Relaxed point defects in KCuZrTe3 (Cmcm)

Each is one defect in a periodic cell, named by the atoms that it adds and removes. Nearby atoms may have rearranged, and its site needn't be the most stable one. Unless it was free, the lattice is the bulk crystal's, which may come from another functional.

Zr in place of one Te atom (Cu8K8Te23Zr9, charge +2, atomic moments summing to 1.3 μB), loosely relaxed in r2SCAN+rVV10:
48
Lattice="6.1715 7.7349 0 4.1143 0 10.8858 10.2858 -7.7349 0" pbc="T T T"
Zr 12.746 0.321 0.217
Zr 7.848 0.105 0.25
Te 6.119 -2.063 0.673
Te 14.345 -1.947 0.661
Te 8.178 5.737 0.672
Cu 10.318 -0.455 1.916
Te 10.301 -6.664 2.71
K 8.275 -3.799 2.739
Te 4.085 1.023 2.743
K 12.343 -3.856 2.773
Cu 6.17 -0.591 2.822
Cu 14.366 -0.475 2.808
K 6.146 3.819 2.769
K 10.228 3.861 2.797
Cu 2.04 -0.572 2.855
Te 8.249 1.016 2.866
Te 12.299 1.13 2.875
Te 10.322 -1.918 4.698
Te 6.174 -2.088 4.925
Te 14.386 -2.026 4.872
Te 8.183 5.662 4.936
Zr 16.397 -0.027 5.296
Zr 4.085 -0.099 5.352
Zr 12.314 -0.041 5.54
Zr 8.229 -0.118 5.578
Te 6.209 1.858 6.025
Te 14.383 1.972 6.004
Te 12.316 -5.897 6.089
Te 10.289 1.897 6.173
K 14.442 -3.986 7.73
Cu 14.375 0.332 7.895
K 10.258 -4.016 8.126
K 8.211 3.854 8.099
Cu 6.247 0.482 8.225
Te 10.316 6.644 8.179
Te 8.238 -1.188 8.251
Te 12.309 -1.213 8.325
Te 16.559 -1.042 8.28
Cu 10.26 0.466 8.313
K 12.344 3.773 8.273
Cu 18.65 0.6 8.396
Te 12.607 -5.448 10.34
Zr 14.503 -1.339 10.286
Te 14.368 1.61 10.26
Te 6.173 2.043 10.285
Te 10.123 2.076 10.349
Zr 4.165 0.001 10.777
Zr 8.108 -0.013 10.88

Zr in place of one Te atom (Cu8K8Te23Zr9, charge +6), loosely relaxed in r2SCAN+rVV10:
48
Lattice="6.1715 7.7349 0 4.1143 0 10.8858 10.2858 -7.7349 0" pbc="T T T"
Zr 8.2 0.091 0.122
Te 6.263 -1.968 0.514
Te 10.448 -1.915 0.637
Te 8.297 5.749 0.563
Te 14.367 -1.771 0.914
Te 4.28 1.125 2.613
K 10.302 4.045 2.644
K 8.27 -3.553 2.698
Cu 12.228 -1.259 2.73
Cu 2.568 -0.682 2.685
Cu 6.287 -0.542 2.679
Cu 9.9 -0.511 2.732
Te 8.172 1.245 2.731
K 6.188 3.961 2.714
K 12.074 -4.441 2.802
Zr 14.637 0.375 2.78
Te 12.096 1.352 2.77
Te 14.532 -1.757 4.679
Te 6.292 -1.961 4.843
Te 10.515 -1.938 4.802
Te 8.325 5.761 4.805
Zr 4.273 0.02 5.198
Zr 8.273 0.098 5.466
Te 14.737 1.943 5.523
Zr 12.338 0.109 5.632
Zr 16.8 -0.076 5.8
Te 10.357 2.101 5.998
Te 6.228 2.023 6.054
Te 12.509 -5.774 6.172
Cu 14.616 0.663 7.949
K 12.455 3.899 8.033
Te 10.347 6.688 8.045
Te 8.356 -1.072 8.092
Cu 10.368 0.594 8.104
K 14.466 -3.864 8.242
K 10.461 -3.817 8.173
Te 12.526 -0.92 8.208
Cu 6.299 0.538 8.156
K 8.296 3.859 8.201
Te 16.554 -1.066 8.334
Cu 18.606 0.581 8.443
Te 10.363 2.043 10.242
Te 14.428 2.105 10.156
Te 6.228 1.985 10.31
Zr 4.353 -0.116 10.567
Te 12.593 -5.799 10.782
Zr 8.342 0.01 10.754
Zr 16.348 0.221 10.879

Zr in place of one Te atom (Cu8K8Te23Zr9, charge +1, atomic moments summing to 0.6 μB), relaxed in r2SCAN+rVV10:
48
Lattice="6.1715 7.7349 0 4.1143 0 10.8858 10.2858 -7.7349 0" pbc="T T T"
Zr 3.968 -0.004 -0.001
Zr 12.773 0.317 0.228
Zr 7.829 0.077 0.257
Te 6.074 -2.072 0.682
Te 14.375 -1.94 0.664
Te 8.177 5.714 0.689
Cu 10.313 -0.471 1.918
Te 10.308 -6.659 2.723
K 8.257 -3.805 2.704
K 12.345 -3.842 2.728
Te 4.083 1.032 2.747
K 6.15 3.822 2.746
Cu 6.151 -0.591 2.825
Cu 14.377 -0.478 2.815
K 10.224 3.837 2.775
Cu 2.047 -0.569 2.86
Te 8.239 1.006 2.871
Te 12.293 1.111 2.89
Te 10.318 -1.91 4.659
Te 6.174 -2.097 4.924
Te 14.389 -2.038 4.876
Te 8.188 5.654 4.933
Zr 16.385 -0.03 5.303
Zr 4.075 -0.106 5.35
Zr 8.211 -0.116 5.588
Zr 12.294 -0.051 5.561
Te 6.211 1.869 6.021
Te 14.378 1.979 5.992
Te 12.32 -5.903 6.102
Te 10.29 1.905 6.167
K 14.444 -3.982 7.743
Cu 14.374 0.326 7.871
K 8.224 3.869 8.112
K 10.255 -4.04 8.151
Te 8.239 -1.194 8.248
Cu 6.256 0.492 8.223
Te 10.323 6.657 8.181
Te 12.304 -1.219 8.319
Te 16.565 -1.036 8.289
Cu 10.259 0.466 8.298
K 12.341 3.774 8.296
Cu 18.655 0.613 8.428
Zr 14.497 -1.326 10.268
Te 14.363 1.606 10.252
Te 6.186 2.081 10.267
Te 10.131 2.078 10.328
Te 12.609 -5.426 10.356
Zr 4.24 0.023 10.788

Zr in place of one Te atom (Cu8K8Te23Zr9, charge +5, atomic moments summing to 0.4 μB), loosely relaxed in r2SCAN+rVV10:
48
Lattice="6.1715 7.7349 0 4.1143 0 10.8858 10.2858 -7.7349 0" pbc="T T T"
Zr 8.238 0.056 0.12
Te 6.278 -1.967 0.514
Te 10.472 -1.9 0.621
Te 8.266 5.82 0.687
Te 14.374 -1.784 0.862
Te 4.116 0.955 2.626
K 10.281 4.053 2.643
K 8.316 -3.563 2.675
Cu 6.265 -0.556 2.7
Cu 10.075 -0.412 2.677
Te 8.182 1.217 2.717
Te 12.238 1.394 2.728
K 6.088 3.854 2.715
K 12.051 -4.46 2.812
Zr 14.83 0.253 2.787
Cu 12.404 -1.232 2.86
Cu 1.786 -0.473 2.86
Te 14.488 -1.802 4.711
Te 6.308 -1.999 4.84
Te 10.526 -1.901 4.772
Te 8.291 5.699 4.874
Zr 4.279 -0.023 5.215
Zr 8.285 0.062 5.412
Zr 12.351 0.158 5.627
Te 14.737 1.961 5.571
Zr 16.853 -0.012 5.687
Te 10.329 2.088 6.013
Te 6.244 1.963 6.059
Te 12.566 -5.746 6.159
Cu 14.603 0.667 7.911
Te 8.374 -1.123 8.069
Cu 10.349 0.585 8.118
K 12.427 3.901 8.06
Te 10.363 6.672 8.085
K 10.5 -3.854 8.164
K 14.506 -3.82 8.229
Te 12.516 -0.921 8.181
Cu 6.329 0.492 8.198
K 8.29 3.889 8.193
Te 16.568 -1.013 8.259
Cu 18.632 0.596 8.431
Te 14.429 2.116 10.136
Te 6.271 2.02 10.282
Te 10.361 2.041 10.265
Zr 4.388 -0.066 10.609
Te 12.602 -5.772 10.719
Zr 8.358 0.026 10.668
Zr 16.374 0.243 10.848

Zr in place of one K atom (Cu8K7Te24Zr9, charge +3), loosely relaxed in r2SCAN+rVV10:
48
Lattice="6.1715 7.7349 0 4.1143 0 10.8858 10.2858 -7.7349 0" pbc="T T T"
Zr 12.323 -0.082 0.154
Zr 16.304 0.017 0.168
Te 10.262 -2.064 0.588
Te 14.412 -2.091 0.592
Te 6.124 -1.998 0.616
Te 8.294 5.7 0.636
K 12.339 -3.961 2.685
K 8.145 -3.881 2.66
Zr 4.122 -1.841 2.713
Cu 10.306 -0.614 2.726
Cu 14.239 -0.579 2.661
Cu 6.593 -0.479 2.712
Te 4.109 0.889 2.702
Te 12.27 1.09 2.748
Te 8.446 1.192 2.669
Cu 7.865 7.204 2.73
Te 10.103 -6.649 2.793
K 6.225 3.792 2.755
Te 10.298 -2.084 4.838
Te 6.161 -2.007 4.793
Te 14.438 -2.034 4.819
Te 8.325 5.695 4.834
Zr 8.375 0.016 5.265
Zr 12.337 -0.084 5.423
Zr 16.352 -0.028 5.617
Zr 4.155 0.047 5.772
Te 12.353 -5.798 5.966
Te 6.243 1.935 5.989
Te 10.336 1.938 6.046
Te 14.379 1.946 6.045
Te 8.234 -1.158 8.04
K 10.313 -3.95 8.134
K 14.41 -3.912 8.099
Cu 6.191 0.486 8.134
Cu 14.376 0.457 8.148
Cu 18.546 0.468 8.077
Te 12.327 -1.14 8.167
Te 16.465 -1.127 8.202
Cu 10.256 0.481 8.19
K 8.228 3.785 8.158
K 12.353 3.769 8.191
Te 10.305 6.59 8.264
Te 12.318 -5.809 10.254
Te 6.123 1.93 10.291
Te 14.467 1.941 10.263
Te 10.301 1.952 10.319
Zr 8.199 0.052 10.536
Zr 12.455 0.009 10.797

Zr in place of one K atom (Cu8K7Te24Zr9, charge +2, atomic moments summing to 0.6 μB), relaxed in r2SCAN+rVV10:
48
Lattice="6.1715 7.7349 0 4.1143 0 10.8858 10.2858 -7.7349 0" pbc="T T T"
Zr 12.347 -0.07 0.135
Zr 16.36 -0.007 0.112
Te 10.266 -2.057 0.592
Te 14.412 -2.078 0.588
Te 6.098 -2.006 0.638
Te 8.301 5.689 0.656
K 8.156 -3.869 2.679
K 12.347 -3.941 2.72
Cu 10.307 -0.58 2.708
Cu 14.265 -0.56 2.669
Cu 6.607 -0.495 2.721
Te 4.111 0.902 2.673
Te 12.282 1.104 2.739
Te 8.425 1.208 2.673
Cu 7.858 7.201 2.74
Te 10.127 -6.634 2.762
Zr 4.134 -1.853 2.827
K 6.195 3.792 2.756
Te 6.209 -2.026 4.811
Te 10.294 -2.044 4.828
Te 14.41 -2.025 4.817
Te 8.234 5.673 4.841
Zr 8.334 0.034 5.303
Zr 12.352 -0.072 5.433
Zr 4.126 -0.009 5.622
Zr 16.407 -0.041 5.578
Te 12.345 -5.773 5.997
Te 14.391 1.941 6.03
Te 6.2 1.953 6.017
Te 10.315 1.944 6.05
K 10.311 -3.953 8.131
K 14.396 -3.92 8.111
Te 8.23 -1.169 8.051
Cu 14.372 0.439 8.124
Cu 6.206 0.481 8.132
Cu 18.55 0.461 8.077
K 8.229 3.797 8.145
Te 12.32 -1.139 8.18
Te 16.47 -1.126 8.204
Cu 10.251 0.469 8.184
K 12.352 3.763 8.188
Te 10.312 6.589 8.22
Te 12.339 -5.823 10.259
Te 6.134 1.939 10.285
Te 10.302 1.94 10.318
Te 14.454 1.924 10.254
Zr 8.201 0.035 10.563
Zr 12.456 0.001 10.833

Zr in place of one Cu atom (Cu7K8Te24Zr9, charge +3), loosely relaxed in r2SCAN+rVV10:
48
Lattice="6.1715 7.7349 0 4.1143 0 10.8858 10.2858 -7.7349 0" pbc="T T T"
Zr 4.024 -0.071 0.147
Te 6.154 -2.046 0.578
Te 14.378 -2.003 0.574
Te 10.289 -1.886 0.623
Te 8.208 5.659 0.577
Te 10.365 -6.66 2.688
K 12.353 -3.831 2.713
Cu 2.049 -0.612 2.708
Cu 5.904 -0.647 2.704
Zr 10.282 -0.079 2.729
Te 4.019 1.071 2.742
Te 7.867 1.15 2.706
Te 12.696 1.183 2.732
K 10.285 3.874 2.724
K 6.071 3.952 2.676
K 8.333 -3.735 2.776
Cu 14.641 -0.637 2.763
Te 10.342 -1.88 4.833
Te 8.234 5.667 4.841
Te 6.157 -2.033 4.863
Te 14.415 -2.03 4.899
Zr 16.547 -0.058 5.282
Zr 4.081 -0.049 5.483
Zr 8.061 -0.011 5.648
Zr 12.589 0.079 5.582
Te 10.296 1.91 5.847
Te 6.107 2.006 5.99
Te 12.345 -5.787 6.08
Te 14.519 2.009 6.106
Cu 10.314 0.51 8.025
Te 16.467 -1.056 8.118
Cu 6.147 0.501 8.078
K 8.2 3.837 8.057
K 12.335 3.786 8.128
K 14.429 -3.876 8.195
Te 8.217 -1.1 8.2
Te 12.354 -1.112 8.161
Te 10.288 6.602 8.156
K 10.286 -3.917 8.294
Cu 14.37 0.548 8.287
Cu 18.554 0.516 8.25
Te 6.184 1.935 10.246
Te 10.176 1.983 10.196
Te 12.423 -5.705 10.328
Te 14.378 1.935 10.47
Zr 16.618 0.035 10.668
Zr 12.112 0.051 10.745
Zr 10.31 7.679 10.831
